Relaxed structures: Pnnm FeP2(010) on Fddd RuAl2(101)

3 cells of FeP2(010) on 1 of RuAl2(101), with [100] along [10-1]; the film is strained by +1.2% and −2.1% in the plane and +0.3% along its normal. The learned potential PET-MAD placed the film on the substrate, for up to three pairs of terminations. DFT then relaxed up to 6 Å on each side of the interface, with the rest of the substrate held and the rest of the film rigid, and the same atoms of each slab alone.

The interface (44 Al, 24 Fe, 48 P and 22 Ru atoms), relaxed in r2SCAN+rVV10:
138
Lattice="4.9759 0 0 0 7.9625 0 0 0 57.6" pbc="T T F"
Al 3.57 3.375 6.982
Al 1.078 6.576 6.982
Al 3.672 0.454 7.107
Al 1.185 1.532 7.113
Ru 1.101 4.008 7.314
Ru 3.585 5.936 7.317
Al 4.96 2.662 9.167
Al 2.559 4.578 9.227
Al 0.072 5.37 9.226
Al 2.472 7.287 9.165
Ru 0.026 0.015 9.255
Ru 2.513 1.968 9.261
Al 1.446 0.626 11.272
Al 3.934 1.363 11.274
Al 1.402 3.335 11.272
Ru 3.897 3.982 11.314
Ru 1.408 5.967 11.316
Al 3.888 6.616 11.272
Ru 2.791 0 13.355
Ru 0.303 1.991 13.355
Al 2.791 2.621 13.355
Al 0.303 4.611 13.355
Al 2.791 5.342 13.355
Al 0.303 7.332 13.355
Al 4.169 0.63 15.426
Al 1.681 1.36 15.426
Al 4.169 3.351 15.426
Ru 1.681 3.981 15.426
Ru 4.169 5.972 15.426
Al 1.681 6.602 15.426
Ru 0.572 0 17.497
Ru 3.06 1.991 17.497
Al 0.572 2.621 17.497
Al 3.06 4.611 17.497
Al 0.572 5.342 17.497
Al 3.06 7.332 17.497
Al 1.95 0.63 19.569
Al 4.438 1.36 19.569
Al 1.95 3.351 19.569
Ru 4.438 3.981 19.569
Ru 1.95 5.972 19.569
Al 4.438 6.602 19.569
Ru 3.329 0 21.64
Ru 0.841 1.991 21.64
Al 3.329 2.621 21.64
Al 0.841 4.611 21.64
Al 3.329 5.342 21.64
Al 0.841 7.332 21.64
Al 4.704 0.628 23.705
Al 2.21 1.376 23.728
Al 4.726 3.337 23.712
Ru 2.228 3.976 23.7
Ru 4.704 5.972 23.705
Al 2.217 6.611 23.709
Al 3.6 4.609 25.746
Ru 1.111 0.012 25.77
Ru 3.612 1.981 25.816
Al 1.113 2.633 25.847
Al 1.078 5.366 25.768
Al 3.652 7.281 25.768
Al 2.519 0.552 27.706
Al 2.68 3.31 27.776
Ru 0.155 4.053 27.792
Ru 2.43 5.988 27.779
Al 4.936 1.607 28.136
Al 4.937 6.771 28.077
P 2.167 1.79 29.735
P 2.07 4.575 29.658
P 2.2 7.096 29.801
Fe 3.835 0.5 30.332
Fe 3.746 3.174 30.302
Fe 3.793 5.81 30.403
P 0.418 1.862 31.086
P 0.425 4.491 31.069
P 0.437 7.113 31.1
P 2.97 0.516 32.429
P 2.95 3.169 32.388
P 2.971 5.813 32.435
Fe 1.319 1.839 33.146
Fe 1.323 4.487 33.148
Fe 1.324 7.148 33.155
P 4.67 0.511 33.893
P 4.657 3.168 33.872
P 4.671 5.814 33.897
P 2.169 1.839 35.222
P 2.169 4.493 35.222
P 2.169 7.147 35.222
Fe 3.811 0.509 35.956
Fe 3.811 3.163 35.956
Fe 3.811 5.817 35.956
P 0.476 1.838 36.692
P 0.476 4.492 36.692
P 0.476 7.146 36.692
P 2.964 0.513 38.039
P 2.964 3.167 38.039
P 2.964 5.822 38.039
Fe 1.325 1.838 38.776
Fe 1.325 4.492 38.776
Fe 1.325 7.146 38.776
P 4.656 0.511 39.508
P 4.656 3.165 39.508
P 4.656 5.819 39.508
P 2.169 1.839 40.86
P 2.169 4.493 40.86
P 2.169 7.147 40.86
Fe 3.811 0.509 41.594
Fe 3.811 3.163 41.594
Fe 3.811 5.817 41.594
P 0.476 1.838 42.33
P 0.476 4.492 42.33
P 0.476 7.146 42.33
P 2.964 0.513 43.677
P 2.964 3.167 43.677
P 2.964 5.822 43.677
Fe 1.325 1.838 44.414
Fe 1.325 4.492 44.414
Fe 1.325 7.146 44.414
P 4.656 0.511 45.146
P 4.656 3.165 45.146
P 4.656 5.819 45.146
P 2.186 1.841 46.477
P 2.186 4.495 46.477
P 2.186 7.149 46.477
Fe 3.807 0.512 47.211
Fe 3.807 3.167 47.211
Fe 3.807 5.821 47.211
P 0.469 1.84 47.92
P 0.469 4.494 47.92
P 0.469 7.148 47.92
P 2.909 0.519 49.298
P 2.909 3.173 49.298
P 2.909 5.827 49.298
Fe 1.245 1.844 49.905
Fe 1.245 4.498 49.905
Fe 1.245 7.152 49.905
P 4.637 0.523 50.741
P 4.637 3.178 50.741
P 4.637 5.832 50.741

The strained slab of Pnnm FeP2(010) alone (24 Fe and 48 P atoms), relaxed in r2SCAN+rVV10:
72
Lattice="4.9759 0 0 0 7.9625 0 0 0 34.56" pbc="T T F"
P 2.154 1.797 6.631
P 2.153 4.452 6.633
P 2.153 7.104 6.632
Fe 3.729 0.47 7.548
Fe 3.729 3.124 7.548
Fe 3.73 5.778 7.548
P 0.464 1.797 8.128
P 0.464 4.451 8.128
P 0.464 7.105 8.128
P 2.927 0.47 9.518
P 2.927 3.124 9.518
P 2.928 5.778 9.518
Fe 1.298 1.797 10.244
Fe 1.298 4.451 10.244
Fe 1.298 7.105 10.244
P 4.64 0.469 10.976
P 4.64 3.124 10.976
P 4.64 5.778 10.976
P 2.137 1.799 12.318
P 2.137 4.453 12.318
P 2.137 7.107 12.318
Fe 3.779 0.468 13.052
Fe 3.779 3.123 13.052
Fe 3.779 5.777 13.052
P 0.444 1.798 13.787
P 0.444 4.452 13.787
P 0.444 7.106 13.787
P 2.932 0.473 15.135
P 2.932 3.127 15.135
P 2.932 5.781 15.135
Fe 1.292 1.798 15.871
Fe 1.292 4.452 15.871
Fe 1.292 7.106 15.871
P 4.624 0.471 16.604
P 4.624 3.125 16.604
P 4.624 5.779 16.604
P 2.137 1.799 17.956
P 2.137 4.453 17.956
P 2.137 7.107 17.956
Fe 3.779 0.468 18.69
Fe 3.779 3.123 18.69
Fe 3.779 5.777 18.69
P 0.444 1.798 19.425
P 0.444 4.452 19.425
P 0.444 7.106 19.425
P 2.932 0.473 20.773
P 2.932 3.127 20.773
P 2.932 5.781 20.773
Fe 1.292 1.798 21.51
Fe 1.292 4.452 21.51
Fe 1.292 7.106 21.51
P 4.624 0.471 22.242
P 4.624 3.125 22.242
P 4.624 5.779 22.242
P 2.154 1.8 23.572
P 2.154 4.455 23.572
P 2.154 7.109 23.572
Fe 3.775 0.472 24.306
Fe 3.775 3.126 24.306
Fe 3.775 5.78 24.306
P 0.436 1.799 25.016
P 0.436 4.454 25.016
P 0.436 7.108 25.016
P 2.877 0.479 26.394
P 2.877 3.133 26.394
P 2.877 5.787 26.394
Fe 1.213 1.804 27.001
Fe 1.213 4.458 27.001
Fe 1.213 7.112 27.001
P 4.604 0.483 27.837
P 4.604 3.137 27.837
P 4.604 5.792 27.837
